Relaxed surfaces of Cr18Si5BC5O36H15 (P3)

Miller indices refer to the conventional cell with roughly a = 4.9 Å, c = 40.9 Å. A slab's termination, or an adsorbate's site, needn't be the most stable one. Unless it was free, the lattice is the bulk crystal's, which may come from another functional.

A (0001) slab (1 B, 5 C, 18 Cr, 15 H, 36 O and 5 Si atoms), relaxed in r2SCAN+rVV10+U with the first 59 atoms held:
80
Lattice="4.8776 0 0 -2.4388 4.2242 0 0 0 52.6068" pbc="T T F"
O -0.726 1.49 12.178
O 1.511 2.85 12.178
O -0.785 4.108 12.178
Cr 2.439 1.408 13.122
Cr 0 2.816 13.512
O 3.224 0.116 14.462
O 0.927 1.374 14.462
O 3.165 2.734 14.462
Cr 0 0 15.532
Cr 2.439 1.408 15.741
O -0.732 1.449 16.707
O 1.55 2.865 16.707
O -0.818 4.134 16.707
Si 0 2.816 17.264
C 0 2.816 19.107
H 0.494 1.919 19.488
H -1.024 2.836 19.488
H 0.53 3.693 19.488
H 1.923 0.525 21.551
H 3.462 1.403 21.551
H 1.932 2.297 21.551
C 2.439 1.408 21.936
Si 2.439 1.408 23.774
O 3.256 0.092 24.342
O 0.89 1.358 24.342
O 3.17 2.774 24.342
Cr 0 2.816 25.302
Cr 0 0 25.511
O -0.726 1.49 26.586
O 1.511 2.85 26.586
O -0.785 4.108 26.586
Cr 2.439 1.408 27.531
Cr 0 2.816 27.92
O 3.224 0.116 28.87
O 0.927 1.374 28.87
O 3.165 2.734 28.87
Cr 0 0 29.94
Cr 2.439 1.408 30.149
O -0.732 1.449 31.115
O 1.55 2.865 31.115
O -0.818 4.134 31.115
Si 0 2.816 31.672
C 0 2.816 33.515
H 0.495 1.919 33.897
H -1.024 2.836 33.897
H 0.529 3.693 33.897
H 1.923 0.524 35.96
H 3.462 1.404 35.96
H 1.931 2.296 35.96
C 2.439 1.408 36.345
Si 2.439 1.408 38.183
O 3.257 0.093 38.751
O 0.891 1.357 38.751
O 3.169 2.774 38.751
Cr 0 2.816 39.709
Cr 0 0 39.922
O -0.723 1.493 40.995
O 1.507 2.851 40.995
O -0.784 4.104 40.995
H 1.937 0.517 7.144
H 3.461 1.419 7.144
H 1.918 2.288 7.144
C 2.439 1.408 7.527
Si 2.439 1.408 9.369
O 3.256 0.091 9.932
O 0.89 1.359 9.932
O 3.17 2.774 9.932
Cr 0 2.816 10.896
Cr 0 0 11.105
Cr 2.439 1.408 41.943
Cr 0 2.816 42.331
O 3.235 0.134 43.273
O 0.938 1.355 43.273
O 3.144 2.735 43.273
Cr 0 0 44.364
Cr 2.439 1.408 44.583
O -0.651 1.586 45.448
O 1.39 2.867 45.448
O -0.74 3.994 45.448
B 0 2.816 45.472

A (0001) slab (1 B, 5 C, 18 Cr, 15 H, 36 O and 5 Si atoms), relaxed in r2SCAN+rVV10+U with the first 60 atoms held:
80
Lattice="4.8776 0 0 -2.4388 4.2242 0 0 0 53.0874" pbc="T T F"
O -0.723 1.493 12.175
O 1.507 2.851 12.175
O -0.784 4.104 12.175
Cr 2.439 1.408 13.12
Cr 0 2.816 13.508
O 3.234 0.135 14.452
O 0.939 1.356 14.452
O 3.144 2.733 14.452
Cr 0 0 15.537
Cr 2.439 1.408 15.763
O -0.647 1.585 16.624
B 0 2.816 16.646
O 1.39 2.872 16.624
O -0.743 3.992 16.624
H 1.853 0.571 19.191
H 3.457 1.319 19.191
H 2.007 2.334 19.191
C 2.439 1.408 19.579
Si 2.439 1.408 21.417
O 3.256 0.091 21.984
O 0.89 1.359 21.984
O 3.171 2.774 21.984
Cr 0 2.816 22.945
Cr 0 0 23.153
O -0.726 1.49 24.229
O 1.511 2.85 24.229
O -0.785 4.108 24.229
Cr 2.439 1.408 25.173
Cr 0 2.816 25.562
O 3.224 0.116 26.512
O 0.927 1.374 26.512
O 3.165 2.734 26.512
Cr 0 0 27.583
Cr 2.439 1.408 27.791
O -0.732 1.449 28.758
O 1.55 2.865 28.758
O -0.818 4.134 28.758
Si 0 2.816 29.315
C 0 2.816 31.158
H 0.494 1.919 31.539
H -1.024 2.836 31.539
H 0.53 3.693 31.539
H 1.923 0.525 33.602
H 3.462 1.403 33.602
H 1.932 2.297 33.602
C 2.439 1.408 33.987
Si 2.439 1.408 35.825
O 3.256 0.092 36.393
O 0.89 1.358 36.393
O 3.17 2.774 36.393
Cr 0 2.816 37.353
Cr 0 0 37.562
O -0.726 1.49 38.637
O 1.511 2.85 38.637
O -0.785 4.108 38.637
Cr 2.439 1.408 39.581
Cr 0 2.816 39.971
O 3.224 0.116 40.921
O 0.927 1.374 40.921
O 3.165 2.734 40.921
H 1.945 0.512 7.141
H 3.461 1.428 7.141
H 1.91 2.283 7.141
C 2.439 1.408 7.524
Si 2.439 1.408 9.366
O 3.257 0.093 9.93
O 0.89 1.357 9.93
O 3.169 2.775 9.93
Cr 0 2.816 10.891
Cr 0 0 11.104
Cr 0 0 41.993
Cr 2.439 1.408 42.201
O -0.732 1.45 43.165
O 1.549 2.866 43.165
O -0.817 4.133 43.165
Si 0 2.816 43.729
C 0 2.816 45.57
H 0.525 1.938 45.954
H -1.023 2.8 45.954
H 0.498 3.709 45.954
